Relaxed crystal structures

ZnSc2O4 (Fd-3m), relaxed in LDA:
{"group": "Fd-3m", "origin": 2, "cell": {"a": 8.6}, "sites": [["Zn", "8a", 0.125, 0.125, 0.125], ["Sc", "16d", 0.5, 0.5, 0.5], ["O", "32e", 0.2584, 0.2584, 0.2584]]}

Ba2ZnTeO6 (C2/m), relaxed in r2SCAN+rVV10:
{"group": "C2/m", "cell": {"a": 10.062, "b": 5.808, "c": 10.129, "beta": 109.63}, "sites": [["Ba", "4i", 0.1288, 0, 0.3839], ["Ba", "4i", 0.2774, 0, 0.8435], ["Zn", "4i", 0.407, 0, 0.2091], ["Te", "2a", 0, 0, 0], ["Te", "2d", 0, 0.5, 0.5], ["O", "4i", 0.6162, 0, 0.3829], ["O", "8j", 0.3835, 0.2302, 0.3771], ["O", "4i", 0.799, 0, 0.9002], ["O", "8j", 0.524, 0.2672, 0.8747]]}
